Relaxed structures: Pca21 Bi2MoO6(120) on C2/m Ca3V2O8(201)

1 cell of Bi2MoO6(120) on 2 of Ca3V2O8(201), with [001] along [010]; the film is strained by +3.3% and +0.2% in the plane and −0.4% along its normal. The learned potential PET-MAD placed the film on the substrate, for up to three pairs of terminations. DFT then relaxed up to 6 Å on each side of the interface, with the rest of the substrate held and the rest of the film rigid, and the same atoms of each slab alone.

The interface (32 Bi, 42 Ca, 16 Mo, 208 O and 28 V atoms), relaxed in r2SCAN+rVV10:
326
Lattice="5.4834 0 0 0 20.1873 0 0 0 53.76" pbc="T T F"
O 1.938 3.285 6.576
O 4.68 13.378 6.576
O 1.134 0.061 7.005
O 3.876 10.155 7.005
O 3.904 0.78 7.107
O 1.162 10.874 7.107
O 2.219 5.933 7.34
O 4.96 16.027 7.34
Ca 0.168 2.145 7.731
V 2.56 4.272 7.74
Ca 2.91 12.238 7.731
V 5.302 14.366 7.74
O 0.281 8.317 7.82
Ca 2.629 8.289 7.783
V 5.382 10.031 7.781
O 3.023 18.411 7.82
Ca 5.371 18.382 7.783
V 2.64 20.125 7.781
O 4.274 4.084 8.069
Ca 0.003 6.089 8.095
O 1.532 14.178 8.069
Ca 2.744 16.182 8.095
O 1.583 3.779 9.106
O 4.325 13.873 9.106
O 2.356 0.517 9.382
O 5.098 10.61 9.382
O 3.869 6.991 9.553
O 1.127 17.084 9.553
O 2.311 9.325 9.711
O 5.052 19.419 9.711
O 5.17 2.043 10.149
O 1.095 6.499 10.061
O 2.429 12.137 10.149
O 3.837 16.593 10.061
V 2.694 6.455 10.704
V 5.436 16.549 10.704
V 5.311 0.447 10.838
Ca 2.721 2.329 10.768
Ca 5.452 8.606 10.761
V 2.569 10.54 10.838
Ca 5.462 12.423 10.768
Ca 2.711 18.7 10.761
Ca 5.465 4.305 10.857
Ca 2.723 14.399 10.857
O 3.056 4.853 11.203
O 0.314 14.947 11.203
O 1.201 0.186 11.831
O 3.946 0.304 11.84
O 3.943 10.28 11.831
O 1.204 10.398 11.84
O 2.742 7.476 12.041
O 0 17.569 12.041
O 0 5.777 12.497
O 2.742 15.87 12.497
O 1.403 2.967 12.748
O 4.081 2.967 12.748
O 1.339 13.061 12.748
O 4.144 13.061 12.748
O 0 8.457 13.247
O 2.742 18.551 13.247
Ca 2.742 0.707 13.697
V 0 2.7 13.696
Ca 0 10.801 13.697
V 2.742 12.793 13.696
Ca 2.742 4.768 13.754
V 0 6.837 13.811
Ca 2.742 8.829 13.811
Ca 0 14.862 13.754
V 2.742 16.931 13.811
Ca 0 18.923 13.811
O 0 1.079 14.26
O 2.742 11.173 14.26
O 1.403 6.57 14.759
O 4.081 6.57 14.759
O 1.339 16.663 14.759
O 4.144 16.663 14.759
O 0 3.76 15.01
O 2.742 13.854 15.01
O 2.742 2.061 15.466
O 0 12.155 15.466
O 1.403 9.345 15.717
O 4.081 9.345 15.717
O 1.339 19.439 15.717
O 4.144 19.439 15.717
O 2.742 4.742 16.216
O 0 14.835 16.216
Ca 0 1.053 16.723
Ca 2.742 7.085 16.666
V 0 9.078 16.666
Ca 2.742 11.146 16.723
Ca 0 17.179 16.666
V 2.742 19.172 16.666
V 2.742 3.122 16.78
Ca 0 5.114 16.78
V 0 13.215 16.78
Ca 2.742 15.208 16.78
O 0 7.457 17.229
O 2.742 17.551 17.229
O 1.339 2.854 17.728
O 4.144 2.854 17.728
O 1.403 12.948 17.728
O 4.081 12.948 17.728
O 2.742 0.044 17.98
O 0 10.138 17.98
O 2.742 8.439 18.435
O 0 18.533 18.435
O 1.339 5.63 18.687
O 4.144 5.63 18.687
O 1.403 15.723 18.687
O 4.081 15.723 18.687
O 0 1.026 19.186
O 2.742 11.12 19.186
Ca 0 3.37 19.635
V 2.742 5.362 19.635
Ca 2.742 13.463 19.635
V 0 15.456 19.635
Ca 2.742 1.399 19.749
Ca 0 7.431 19.692
V 2.742 9.5 19.75
Ca 0 11.492 19.749
Ca 2.742 17.525 19.692
V 0 19.593 19.75
O 2.742 3.742 20.198
O 0 13.836 20.198
O 1.339 9.232 20.697
O 4.144 9.232 20.697
O 1.403 19.326 20.697
O 4.081 19.326 20.697
O 2.742 6.423 20.949
O 0 16.516 20.949
O 0 4.724 21.405
O 2.742 14.818 21.405
O 4.284 1.818 21.565
O 1.581 12.024 21.651
O 4.318 11.981 21.716
O 1.594 1.868 21.894
O 5.285 7.366 22.188
O 2.589 17.467 22.153
Ca 3.114 3.678 22.626
Ca 2.896 7.915 22.61
Ca 2.782 19.815 22.578
V 0.095 1.54 22.66
V 0.164 5.768 22.71
Ca 0.031 9.8 22.671
V 2.929 11.806 22.706
Ca 0.181 13.729 22.67
V 2.82 15.856 22.722
Ca 0.13 17.769 22.73
O 0.176 20.09 23.244
O 1.78 5.689 23.256
O 3.093 10.206 23.332
O 4.364 15.689 23.46
O 1.473 15.58 23.739
O 5.245 2.554 23.949
O 4.507 5.212 23.868
O 2.987 12.996 23.916
O 0.407 11.534 24.089
O 1.41 8.387 24.427
O 2.989 0.807 24.47
O 3.921 18.244 24.453
O 4.166 8.069 24.784
O 2.354 3.551 24.951
Ca 2.802 6.025 25.22
Ca 5.466 16.107 25.433
O 1.183 18.117 25.386
V 2.536 1.977 25.607
V 0.219 7.867 25.561
V 0.18 12.143 25.634
O 5.45 13.855 25.566
Ca 5.06 20.146 25.6
V 2.866 17.864 25.748
Ca 5.472 3.853 25.848
O 0.548 6.246 25.98
Ca 2.803 9.704 25.977
Ca 3.115 13.706 26.162
O 3.185 16.231 26.195
O 1.075 1.604 26.32
O 4.261 11.565 26.348
O 1.579 11.843 26.638
O 3.861 1.943 26.764
O 0.399 8.932 26.87
O 3.471 18.92 26.942
O 3.747 4.96 27.025
O 2.828 7.484 27.082
Mo 3.361 6.241 28.233
O 4.018 14.059 28.427
O 1.436 3.298 28.78
Bi 0.854 11.982 28.924
Bi 3.479 1.992 28.955
O 4.9 0.201 29.189
O 2.252 0.279 29.213
O 1.915 5.857 29.161
O 4.323 7.375 29.235
O 2.23 10.409 29.16
O 5.038 10.363 29.276
O 4.673 4.889 29.405
Bi 0.783 8.569 29.366
O 1.828 15.373 29.442
Bi 3.544 18.746 29.385
Mo 3.223 14.481 29.963
Mo 0.632 4.189 30.129
O 2.493 12.967 30.662
O 5.222 2.838 30.944
O 5.257 13.148 30.916
Bi 0.692 0.332 30.983
Bi 3.519 10.423 30.984
O 3.996 15.595 31.148
O 2.433 2.984 31.246
O 2.247 18.633 31.278
O 5.017 18.6 31.264
O 2.341 8.569 31.367
O 5.087 8.584 31.35
O 1.067 5.323 31.474
Bi 3.588 6.794 31.816
Bi 0.816 16.821 31.805
O 4.004 0.846 31.926
O 1.195 11.05 31.896
Mo 0.756 12.764 32.344
Mo 3.655 2.642 32.48
O 1.508 14.371 32.835
O 4.09 4.352 32.972
Bi 3.485 19.026 33.05
Bi 0.797 8.901 33.112
O 4.078 10.021 33.416
O 5.023 7.014 33.532
O 2.315 17.029 33.491
O 1.397 20.049 33.451
O 0.051 2.3 33.559
O 2.26 6.936 33.629
O 4.981 12.564 33.56
O 5.082 17.049 33.625
O 2.773 2.108 33.919
Bi 0.724 5.198 33.859
Bi 3.536 15.282 33.868
O 2.236 12.039 34.042
Mo 0.858 1.172 34.645
Mo 3.601 11.175 34.756
O 4.979 0.311 35.364
Bi 3.474 7.141 35.544
O 0.034 10.25 35.489
Bi 0.802 17.246 35.53
O 5.002 5.408 35.776
O 2.342 15.487 35.778
O 2.274 5.334 35.892
O 2.789 10.05 35.858
O 5.098 15.426 35.885
O 2.232 20.056 35.915
O 1.273 2.342 36.031
O 4.119 12.467 35.998
O 4.117 18.079 36.236
Bi 3.461 3.468 36.344
O 1.269 7.948 36.338
Bi 0.792 13.58 36.329
Mo 0.857 9.657 36.947
Mo 3.599 19.711 36.978
O 4.011 1.239 37.584
Bi 0.727 5.698 37.578
Bi 3.542 15.779 37.592
O 1.376 11.295 37.689
O 4.013 6.835 37.893
O 1.375 16.905 37.92
O 5.015 3.841 38.035
O 4.977 9.318 38.017
O 2.355 13.939 38.041
O 2.26 3.766 38.147
O 5.082 13.88 38.143
O 0.045 19.319 38.066
Bi 0.724 2.029 38.377
Bi 3.536 12.113 38.386
O 2.773 19.126 38.438
O 2.236 8.87 38.56
Mo 0.858 18.19 39.163
Mo 3.601 8.006 39.274
O 4.979 17.329 39.883
O 0.034 7.081 40.008
Bi 0.802 14.077 40.048
Bi 3.474 3.972 40.062
O 5.002 2.239 40.295
O 2.342 12.318 40.296
O 2.274 2.165 40.411
O 2.789 6.881 40.377
O 5.098 12.257 40.403
O 2.232 16.887 40.433
O 4.119 9.297 40.516
O 1.273 19.36 40.549
Bi 0.756 10.238 40.844
Bi 3.522 0.338 40.875
O 1.319 4.818 40.949
O 4.189 14.995 41.029
Mo 0.832 6.492 41.472
Mo 3.589 16.665 41.522
O 4.005 18.393 41.931
O 1.265 8.277 42.019
Bi 0.833 2.416 42.15
Bi 3.584 12.506 42.087
O 4.885 6.155 42.427
O 3.477 3.846 42.457
O 1.413 13.85 42.525
O 5.006 0.678 42.615
O 2.271 0.663 42.656
O 2.333 10.688 42.676
O 5.079 10.673 42.661
Bi 3.509 8.652 42.986
O 5.358 16.445 42.989
Bi 0.634 18.932 42.969
O 2.673 16.395 43.087
O 2.074 6.215 43.34
Mo 0.58 14.934 43.725
Mo 3.508 4.918 43.924
O 4.675 14.012 44.213
O 5.185 3.87 44.431
Bi 0.927 10.529 44.4
Bi 3.316 0.543 44.631
O 5.205 8.774 44.607
O 4.71 18.815 44.616
O 2.296 8.889 44.751
O 4.316 6.271 44.905
O 2.092 18.845 44.853
O 2.469 4.124 45.009
Bi 3.389 17.222 45.008
Bi 0.902 7.057 45.108
O 1.341 1.538 45.182
O 1.431 15.297 45.195
Mo 0.306 2.863 45.877
O 4.366 2.041 46.435
O 0.891 3.776 47.187

The strained slab of Pca21 Bi2MoO6(120) alone (32 Bi, 16 Mo and 96 O atoms), relaxed in r2SCAN+rVV10:
144
Lattice="5.4834 0 0 0 20.1873 0 0 0 33.6" pbc="T T F"
O 3.57 5.415 6.627
O 1.792 7.575 6.9
Mo 2.881 6.512 7.731
O 4.303 14.248 8.516
O 1.319 3.184 8.609
O 4.026 7.616 8.624
Bi 3.353 2.229 8.849
Bi 0.738 12.085 8.762
O 2.238 0.437 9.043
O 1.811 5.745 9.026
O 4.88 10.466 8.956
O 4.823 0.388 9.123
Bi 0.545 8.567 9.114
O 1.996 10.432 9.058
O 4.601 4.944 9.276
Bi 3.543 18.891 9.294
O 2.045 15.519 9.459
Mo 0.606 4.301 9.855
Mo 3.343 14.465 9.931
O 2.485 12.877 10.35
O 5.299 12.919 10.644
O 5.24 2.818 10.738
Bi 3.381 10.401 10.712
Bi 0.663 0.52 10.795
O 2.603 2.84 10.888
O 5.006 18.605 11.019
O 2.211 8.489 11.119
O 4.964 8.509 11.087
O 2.314 18.653 11.066
O 4.168 15.415 11.251
O 1.064 5.228 11.36
Bi 3.474 6.741 11.539
Bi 0.795 16.824 11.575
O 1.242 10.982 11.787
O 4.094 0.799 11.865
Mo 0.799 12.69 12.168
Mo 3.728 2.617 12.308
O 1.572 14.303 12.521
O 4.052 4.334 12.777
Bi 0.728 8.811 12.866
Bi 3.506 18.985 12.878
O 4.07 10.053 13.204
O 4.975 6.963 13.276
O 4.987 12.61 13.339
O 2.293 17.009 13.277
O 1.403 20.057 13.273
O 0.059 2.346 13.37
O 2.259 6.936 13.429
O 5.081 17.05 13.425
O 2.772 2.108 13.72
Bi 0.723 5.199 13.659
Bi 3.535 15.283 13.668
O 2.236 12.04 13.842
Mo 0.857 1.172 14.445
Mo 3.6 11.175 14.556
O 4.978 0.311 15.164
Bi 3.473 7.142 15.344
O 0.033 10.251 15.29
Bi 0.801 17.247 15.33
O 5.001 5.409 15.577
O 2.341 15.488 15.578
O 2.273 5.335 15.692
O 2.788 10.051 15.659
O 5.097 15.427 15.685
O 2.231 20.057 15.715
O 1.272 2.342 15.831
O 4.118 12.467 15.798
O 4.116 18.079 16.036
Bi 3.46 3.469 16.144
O 1.268 7.949 16.138
Bi 0.791 13.581 16.129
Mo 0.856 9.658 16.747
Mo 3.598 19.712 16.778
O 4.01 1.24 17.384
Bi 0.726 5.699 17.378
Bi 3.541 15.78 17.392
O 1.375 11.295 17.489
O 4.012 6.836 17.693
O 1.374 16.906 17.72
O 5.014 3.841 17.835
O 4.976 9.318 17.817
O 2.354 13.939 17.841
O 2.259 3.767 17.947
O 5.081 13.881 17.943
O 0.044 19.32 17.866
Bi 0.723 2.029 18.177
Bi 3.535 12.114 18.186
O 2.772 19.126 18.238
O 2.236 8.871 18.361
Mo 0.857 18.19 18.963
Mo 3.6 8.006 19.075
O 4.978 17.329 19.683
O 0.033 7.082 19.808
Bi 0.801 14.078 19.849
Bi 3.473 3.973 19.862
O 5.001 2.239 20.095
O 2.341 12.319 20.096
O 2.273 2.165 20.211
O 2.788 6.881 20.177
O 5.097 12.257 20.203
O 2.231 16.888 20.233
O 4.118 9.298 20.317
O 1.272 19.361 20.349
Bi 0.755 10.238 20.644
Bi 3.521 0.339 20.675
O 1.318 4.818 20.749
O 4.188 14.996 20.829
Mo 0.831 6.492 21.272
Mo 3.588 16.666 21.322
O 4.004 18.393 21.731
O 1.264 8.277 21.819
Bi 3.583 12.506 21.887
Bi 0.832 2.417 21.95
O 4.884 6.155 22.227
O 3.476 3.847 22.257
O 1.412 13.85 22.325
O 5.005 0.678 22.415
O 2.269 0.664 22.456
O 2.332 10.688 22.476
O 5.078 10.674 22.461
Bi 3.508 8.652 22.786
O 5.357 16.445 22.789
Bi 0.633 18.932 22.77
O 2.672 16.396 22.887
O 2.073 6.215 23.14
Mo 0.579 14.935 23.526
Mo 3.507 4.918 23.724
O 4.674 14.012 24.013
O 5.184 3.871 24.231
Bi 0.926 10.53 24.2
Bi 3.315 0.543 24.431
O 5.204 8.774 24.407
O 4.709 18.815 24.416
O 2.295 8.89 24.551
O 4.315 6.271 24.705
O 2.091 18.846 24.653
O 2.468 4.125 24.809
Bi 3.388 17.223 24.808
Bi 0.901 7.058 24.909
O 1.34 1.538 24.982
O 1.431 15.298 24.995
Mo 0.305 2.864 25.677
O 4.365 2.041 26.235
O 0.89 3.776 26.987

The interface (32 Bi, 42 Ca, 16 Mo, 208 O and 28 V atoms), relaxed in r2SCAN+rVV10:
326
Lattice="5.4834 0 0 0 20.1873 0 0 0 56" pbc="T T F"
O 1.938 3.285 7.62
O 4.68 13.378 7.62
O 1.134 0.061 8.049
O 3.876 10.155 8.049
O 3.904 0.78 8.15
O 1.162 10.874 8.15
O 2.219 5.933 8.384
O 4.96 16.027 8.384
Ca 0.168 2.145 8.775
V 2.56 4.272 8.784
Ca 2.629 8.289 8.826
V 5.382 10.031 8.825
Ca 2.91 12.238 8.775
V 5.302 14.366 8.784
Ca 5.371 18.382 8.826
V 2.64 20.125 8.825
O 0.281 8.317 8.864
O 3.023 18.411 8.864
O 4.274 4.084 9.113
Ca 0.003 6.089 9.138
O 1.532 14.178 9.113
Ca 2.744 16.182 9.138
O 1.583 3.779 10.149
O 4.325 13.873 10.149
O 2.356 0.517 10.425
O 5.098 10.61 10.425
O 3.869 6.991 10.596
O 1.127 17.084 10.596
O 2.311 9.325 10.755
O 5.052 19.419 10.755
O 1.095 6.499 11.105
O 3.837 16.593 11.105
O 5.17 2.043 11.193
O 2.429 12.137 11.193
V 2.694 6.455 11.748
V 5.436 16.549 11.748
Ca 2.721 2.329 11.812
Ca 5.452 8.606 11.804
Ca 5.462 12.423 11.812
Ca 2.711 18.7 11.804
V 5.311 0.447 11.881
Ca 5.465 4.305 11.901
V 2.569 10.54 11.881
Ca 2.723 14.399 11.901
O 3.056 4.853 12.247
O 0.314 14.947 12.247
O 1.201 0.186 12.875
O 3.946 0.304 12.883
O 3.943 10.28 12.875
O 1.204 10.398 12.883
O 2.742 7.476 13.085
O 0 17.569 13.085
O 0 5.777 13.541
O 2.742 15.87 13.541
O 1.403 2.967 13.792
O 4.081 2.967 13.792
O 1.339 13.061 13.792
O 4.144 13.061 13.792
O 0 8.457 14.291
O 2.742 18.551 14.291
Ca 2.742 0.707 14.741
V 0 2.7 14.74
Ca 0 10.801 14.741
V 2.742 12.793 14.74
Ca 2.742 4.768 14.797
Ca 0 14.862 14.797
V 0 6.837 14.855
Ca 2.742 8.829 14.854
V 2.742 16.931 14.855
Ca 0 18.923 14.854
O 0 1.079 15.304
O 2.742 11.173 15.304
O 1.403 6.57 15.803
O 4.081 6.57 15.803
O 1.339 16.663 15.803
O 4.144 16.663 15.803
O 0 3.76 16.054
O 2.742 13.854 16.054
O 2.742 2.061 16.51
O 0 12.155 16.51
O 1.403 9.345 16.761
O 4.081 9.345 16.761
O 1.339 19.439 16.761
O 4.144 19.439 16.761
O 2.742 4.742 17.26
O 0 14.835 17.26
Ca 2.742 7.085 17.71
V 0 9.078 17.709
Ca 0 17.179 17.71
V 2.742 19.172 17.709
Ca 0 1.053 17.767
V 2.742 3.122 17.824
Ca 0 5.114 17.823
Ca 2.742 11.146 17.767
V 0 13.215 17.824
Ca 2.742 15.208 17.823
O 0 7.457 18.273
O 2.742 17.551 18.273
O 1.339 2.854 18.772
O 4.144 2.854 18.772
O 1.403 12.948 18.772
O 4.081 12.948 18.772
O 2.742 0.044 19.023
O 0 10.138 19.023
O 2.742 8.439 19.479
O 0 18.533 19.479
O 1.339 5.63 19.73
O 4.144 5.63 19.73
O 1.403 15.723 19.73
O 4.081 15.723 19.73
O 0 1.026 20.229
O 2.742 11.12 20.229
Ca 0 3.37 20.679
V 2.742 5.362 20.678
Ca 0 7.431 20.736
Ca 2.742 13.463 20.679
V 0 15.456 20.678
Ca 2.742 17.525 20.736
Ca 2.742 1.399 20.793
V 2.742 9.5 20.793
Ca 0 11.492 20.793
V 0 19.593 20.793
O 2.742 3.742 21.242
O 0 13.836 21.242
O 1.339 9.232 21.741
O 4.144 9.232 21.741
O 1.403 19.326 21.741
O 4.081 19.326 21.741
O 2.742 6.423 21.992
O 0 16.516 21.992
O 0 4.724 22.448
O 2.742 14.818 22.448
O 1.494 11.865 22.632
O 4.235 1.901 22.715
O 1.556 1.973 22.719
O 4.297 11.932 22.937
O 0.028 7.402 23.206
O 2.518 17.43 23.233
Ca 2.781 19.999 23.629
V 0.169 1.703 23.683
Ca 2.911 3.673 23.734
Ca 2.511 7.73 23.71
Ca 5.385 9.754 23.66
V 2.8 11.608 23.712
Ca 0.365 13.767 23.726
Ca 0.161 17.934 23.705
V 0.047 5.768 23.77
V 2.915 15.853 23.768
O 0.396 0.069 24.233
O 2.926 9.981 24.342
O 4.516 15.757 24.393
O 1.569 5.544 24.514
O 4.163 5.52 24.762
O 2.492 12.699 24.935
O 1.746 15.336 24.919
O 0.175 2.714 25.005
O 3.947 18.646 25.189
O 3.137 1.351 25.364
O 0.289 10.878 25.575
O 1.202 8.049 25.689
O 5.218 13.619 26.14
O 1.267 18.188 26.108
Ca 5.137 0.172 26.407
Ca 2.672 6.035 26.478
Ca 0.155 16.023 26.5
V 2.961 18.061 26.481
O 2.492 3.803 26.703
O 3.945 8.012 26.691
Ca 2.895 13.96 26.74
Ca 2.349 9.924 26.791
V 5.329 12 26.764
V 2.847 2.136 26.859
O 3.362 16.464 26.865
V 0.138 7.703 27.016
O 3.795 11.697 27.349
O 0.425 6.055 27.43
O 1.456 1.472 27.647
O 4.269 1.965 27.735
O 3.418 19.144 27.722
Ca 0.406 3.66 27.915
O 1.098 11.828 27.962
O 0.806 8.722 28.187
O 1.442 14.878 28.183
O 5.397 16.945 28.632
Bi 1.379 19.671 29.061
Mo 1.151 16.065 29.511
O 1.532 3.986 29.883
O 1.951 17.655 30.006
Bi 1.115 12.035 30.171
O 4.585 13.079 30.279
O 2.995 15.307 30.325
O 2.568 10.195 30.443
O 2.724 0.067 30.472
O 5.414 10.335 30.533
O 5.478 0.033 30.594
Bi 1.187 8.596 30.747
O 0.313 15.355 30.878
O 4.912 5.245 31.049
Bi 4.003 18.585 30.964
Mo 0.869 4.377 31.482
Mo 3.916 14.321 31.475
Bi 3.827 10.41 32.246
O 2.63 13.322 32.194
O 2.955 3.161 32.301
Bi 1.088 0.444 32.443
O 0.266 2.935 32.375
O 1.689 5.579 32.577
O 2.631 8.54 32.593
O 5.354 8.602 32.59
O 2.725 18.678 32.72
O 5.371 13.179 32.759
O 4.165 15.551 32.819
O 5.456 18.698 32.832
O 4.37 0.932 33.247
Bi 3.894 6.673 33.184
O 1.632 11.104 33.163
Bi 1.186 16.852 33.269
Mo 3.902 2.709 33.664
Mo 1.23 12.806 33.841
O 4.514 4.376 34.276
Bi 1.091 8.954 34.381
O 1.683 14.521 34.389
Bi 3.878 19.082 34.512
O 5.46 7.004 34.842
O 4.504 10 34.791
O 1.666 20.098 34.781
O 2.631 2.382 34.871
O 3.154 12.417 34.91
O 2.635 17.132 34.928
O 2.706 6.985 34.991
O 5.367 17.058 34.995
Bi 1.16 5.218 35.233
Bi 3.831 15.321 35.224
O 0.397 12.23 35.285
O 5.344 1.975 35.408
Mo 3.965 11.294 36.01
Mo 1.224 1.11 36.122
O 2.603 10.433 36.73
O 3.141 0.185 36.855
Bi 3.909 7.182 36.896
Bi 1.097 17.264 36.909
O 5.449 5.423 37.143
O 2.626 15.531 37.142
O 0.413 20.173 37.224
O 2.722 5.361 37.251
O 5.339 9.992 37.281
O 5.381 15.457 37.258
O 1.743 2.402 37.364
O 4.38 12.464 37.396
O 1.741 8.014 37.602
Bi 3.9 3.516 37.695
Bi 1.085 13.591 37.709
O 4.376 18.071 37.703
Mo 1.223 9.646 38.343
Mo 3.964 19.78 38.312
Bi 3.834 15.821 38.944
Bi 1.166 5.714 38.958
O 1.634 11.362 38.95
O 4.483 1.23 39.054
O 4.482 6.84 39.286
O 1.636 16.958 39.258
O 5.462 3.874 39.407
O 3.152 9.254 39.431
O 2.639 13.963 39.4
O 2.601 19.44 39.383
O 2.706 3.815 39.509
O 5.367 13.889 39.513
Bi 3.831 12.151 39.743
Bi 1.16 2.048 39.752
O 0.397 9.061 39.804
O 5.344 18.993 39.926
Mo 3.965 8.125 40.529
Mo 1.224 18.128 40.64
O 2.603 7.264 41.248
Bi 3.909 4.013 41.414
Bi 1.097 14.095 41.428
O 3.141 17.204 41.374
O 5.449 2.253 41.662
O 2.626 12.361 41.661
O 0.413 17.003 41.743
O 2.722 2.192 41.769
O 5.339 6.822 41.799
O 5.381 12.287 41.776
O 4.38 9.295 41.915
O 1.743 19.42 41.882
Bi 3.897 0.357 42.224
Bi 1.051 10.354 42.209
O 4.421 14.944 42.312
O 1.728 4.823 42.376
Mo 4.063 16.684 42.788
Mo 1.167 6.518 42.984
O 4.502 18.392 43.337
O 1.606 8.332 43.413
Bi 3.839 12.63 43.433
Bi 1.149 2.639 43.503
O 1.597 13.976 43.722
O 4.542 3.672 43.875
O 2.592 10.797 43.855
O 5.329 10.729 44.037
O 2.735 0.566 44.08
O 5.439 0.675 44.111
O 3.014 6.337 44.184
Bi 3.714 8.909 44.229
O 2.907 16.436 44.181
O 0.223 6.098 44.348
Bi 1.146 18.92 44.3
O 0.043 16.215 44.47
Mo 3.674 4.856 45.034
Mo 1.121 14.938 45.226
O 2.259 3.896 45.413
Bi 3.992 0.421 45.82
Bi 1.153 11.038 45.83
O 2.755 13.577 45.904
O 5.436 13.906 46.006
O 5.271 18.907 46.005
O 2.669 18.858 46.082
O 2.903 9.665 46.206
Bi 3.819 17.094 46.224
O 4.389 5.165 46.542
O 1.818 15.988 46.511
O 0.196 9.266 46.562
O 4.794 11.72 47.437
Mo 3.553 13.171 47.478
Bi 4.17 9.729 47.839
O 2.317 12.286 48.304
O 3.953 14.562 48.378

The strained slab of Pca21 Bi2MoO6(120) alone (32 Bi, 16 Mo and 96 O atoms), relaxed in r2SCAN+rVV10:
144
Lattice="5.4834 0 0 0 20.1873 0 0 0 33.6" pbc="T T F"
O 1.079 14.891 6.726
O 5.099 17.284 7.025
Bi 1.492 19.674 7.356
O 2.174 17.676 7.647
Mo 0.882 16.285 7.694
Bi 1.4 12.235 8.636
O 1.674 4.024 8.692
O 2.96 20.108 8.693
O 2.945 15.419 8.822
O 4.894 13.378 8.86
O 0.204 19.694 8.962
O 2.732 10.455 9.089
O 0.146 10.646 9.211
O 0.213 15.889 9.318
Bi 1.334 8.826 9.413
Bi 3.965 18.328 9.353
O 5.011 5.279 9.815
Mo 3.891 14.45 9.906
Mo 0.949 4.334 10.194
O 2.506 13.254 10.38
O 2.977 3.089 10.905
Bi 3.972 10.529 10.922
Bi 1.023 0.27 10.972
O 0.304 2.845 11.05
O 2.695 8.619 11.119
O 5.471 8.688 11.118
O 2.593 18.617 11.185
O 1.825 5.527 11.332
O 4.094 15.532 11.343
O 5.341 18.6 11.34
O 5.277 13.122 11.386
Bi 3.898 6.556 11.718
O 1.699 11.117 11.733
O 4.398 0.855 11.79
Bi 1.161 16.783 11.783
Mo 3.962 2.667 12.234
Mo 1.204 12.768 12.368
O 4.497 4.403 12.815
O 1.754 14.47 12.832
Bi 1.151 8.889 12.976
Bi 3.822 19.029 12.982
O 1.619 20.099 13.267
O 0.011 6.994 13.391
O 4.54 9.967 13.362
O 2.71 2.317 13.463
O 2.728 6.969 13.547
O 3.202 12.393 13.452
O 2.638 17.078 13.452
O 5.388 17.042 13.551
Bi 1.181 5.202 13.79
O 0.418 12.214 13.842
Bi 3.853 15.305 13.781
O 5.365 1.959 13.964
Mo 3.986 11.278 14.566
Mo 1.246 1.094 14.678
O 2.624 10.417 15.286
O 3.162 0.17 15.412
Bi 3.931 7.166 15.452
Bi 1.119 17.248 15.466
O 5.471 5.407 15.7
O 2.647 15.514 15.699
O 2.743 5.345 15.807
O 5.361 9.976 15.837
O 5.402 15.441 15.814
O 0.434 20.157 15.78
O 1.764 2.386 15.92
O 4.401 12.448 15.953
O 1.762 7.998 16.158
Bi 3.921 3.5 16.251
Bi 1.106 13.575 16.266
O 4.397 18.055 16.26
Mo 1.244 9.63 16.9
Mo 3.986 19.764 16.869
Bi 1.188 5.698 17.514
O 1.656 11.346 17.506
Bi 3.855 15.805 17.5
O 4.504 1.214 17.611
O 4.504 6.824 17.842
O 1.658 16.942 17.815
O 2.622 19.424 17.939
O 0 3.858 17.963
O 3.174 9.238 17.988
O 2.66 13.947 17.957
O 2.728 3.799 18.065
O 5.388 13.873 18.069
Bi 1.181 2.032 18.308
Bi 3.853 12.135 18.299
O 0.418 9.045 18.36
O 5.365 18.977 18.483
Mo 3.986 8.109 19.085
Mo 1.246 18.112 19.197
O 2.624 7.248 19.805
O 3.162 17.188 19.93
Bi 3.931 3.997 19.971
Bi 1.119 14.079 19.984
O 5.471 2.237 20.218
O 2.647 12.345 20.217
O 2.743 2.176 20.325
O 5.402 12.271 20.333
O 0.434 16.987 20.299
O 5.361 6.806 20.355
O 1.764 19.404 20.439
O 4.401 9.279 20.471
Bi 3.918 0.341 20.781
Bi 1.073 10.338 20.765
O 1.75 4.807 20.932
O 4.442 14.928 20.868
Mo 4.085 16.668 21.345
Mo 1.188 6.502 21.541
O 4.524 18.376 21.893
O 1.628 8.316 21.969
Bi 3.86 12.614 21.989
Bi 1.171 2.623 22.059
O 1.618 13.96 22.279
O 4.563 3.656 22.431
O 2.613 10.781 22.412
O 2.756 0.549 22.636
O 5.35 10.713 22.593
O 5.461 0.659 22.668
O 3.035 6.321 22.74
O 2.929 16.42 22.737
Bi 3.735 8.893 22.786
O 0.245 6.082 22.904
Bi 1.167 18.904 22.857
O 0.064 16.199 23.026
Mo 3.695 4.84 23.591
Mo 1.142 14.922 23.782
O 2.281 3.88 23.969
Bi 4.013 0.405 24.377
Bi 1.174 11.023 24.386
O 2.776 13.561 24.46
O 5.457 13.89 24.562
O 2.69 18.842 24.639
O 5.293 18.891 24.562
O 2.925 9.649 24.763
Bi 3.84 17.078 24.781
O 4.41 5.149 25.098
O 0.217 9.25 25.119
O 1.84 15.972 25.067
O 4.816 11.704 25.994
Mo 3.575 13.155 26.034
Bi 4.191 9.713 26.396
O 2.338 12.27 26.86
O 3.975 14.546 26.934
